Relaxed structures: Al0.4375Ga0.5625Sb/AlAs0.125Sb0.875 on InAs(001)

Each layer is strained to the substrate's lattice, and an alloy is one quasirandom cell.

A superlattice of the two layers (Al34As4Ga14Sb44), relaxed in r2SCAN:
96
Lattice="8.6069 0 0 0 8.6069 0 0 0 36.8916" pbc="T T T"
Ga 4.303 0.093 0.731
Ga 4.275 4.205 0.682
Al 0.001 0.006 0.813
Al 0.029 4.296 0.761
Sb 2.18 0.014 2.319
Sb 6.426 0.023 2.318
Sb 2.181 4.281 2.303
Sb 6.426 4.278 2.253
Ga 2.188 6.446 3.828
Ga 6.418 6.435 3.808
Al 2.158 2.153 3.883
Ga 6.439 2.169 3.859
Sb 8.602 6.441 5.333
Sb 4.315 2.157 5.426
Sb 8.587 2.159 5.401
Sb 4.308 6.448 5.402
Ga 8.601 4.318 6.923
Ga 4.312 8.599 6.946
Al 8.598 8.587 6.924
Ga 4.309 4.309 6.953
Sb 2.147 4.306 8.476
Sb 6.458 4.312 8.487
Sb 2.155 8.603 8.484
Sb 6.449 8.592 8.497
Al 2.155 2.157 10.044
Al 6.449 2.152 10.044
Al 2.153 6.45 10.044
Ga 6.441 6.447 10.04
Sb 4.306 2.162 11.62
Sb 8.602 2.158 11.597
Sb 4.312 6.446 11.606
Sb 8.588 6.449 11.582
Ga 4.307 8.599 13.148
Al 8.6 8.6 13.135
Ga 4.32 4.314 13.18
Al 8.586 4.311 13.16
Sb 2.15 4.321 14.69
Sb 2.152 8.592 14.678
Sb 6.451 8.602 14.699
Sb 6.453 4.311 14.762
Al 2.154 2.15 16.214
Ga 2.143 6.46 16.243
Ga 6.446 2.12 16.268
Ga 6.462 6.49 16.293
Sb 0.016 2.125 17.788
Sb 4.283 2.126 17.791
Sb 0.024 6.483 17.841
Sb 4.279 6.486 17.795
Al 0.004 4.276 19.332
Al 4.3 4.304 19.293
Al 0.115 0.032 19.432
Al 4.196 0.005 19.397
As 2.177 0.032 20.879
Sb 6.44 0.024 20.857
Sb 2.173 4.285 20.868
Sb 6.435 4.277 20.864
Al 2.164 6.563 22.279
Al 2.252 2.06 22.376
Al 6.452 6.46 22.365
Al 6.343 2.143 22.459
Sb 0.014 2.137 23.866
As 4.28 2.132 23.875
Sb 0.026 6.472 23.869
Sb 4.285 6.468 23.879
Al 4.303 0.103 25.342
Al 4.289 4.195 25.322
Al 0.002 0.005 25.432
Al 0.016 4.3 25.408
Sb 2.175 0.016 26.94
Sb 6.434 0.017 26.94
Sb 2.175 4.287 26.938
Sb 6.436 4.288 26.94
Al 6.459 2.138 28.526
Al 2.155 2.152 28.504
Al 2.169 6.455 28.482
Al 6.442 6.472 28.504
Sb 0.02 2.132 30.07
Sb 4.291 2.132 30.067
Sb 0.019 6.476 30.07
Sb 4.29 6.479 30.067
Al 0.008 4.29 31.604
Al 4.302 4.305 31.576
Al 0.112 0.018 31.686
Al 4.203 0.003 31.663
As 2.176 0.027 33.131
Sb 6.443 0.022 33.126
Sb 2.174 4.289 33.146
Sb 6.439 4.276 33.141
Al 2.165 6.572 34.545
Al 2.259 2.05 34.637
Al 6.455 6.461 34.637
Al 6.339 2.138 34.733
Sb 0.021 2.127 36.126
As 4.275 2.122 36.139
Sb 0.03 6.479 36.136
Sb 4.285 6.476 36.145
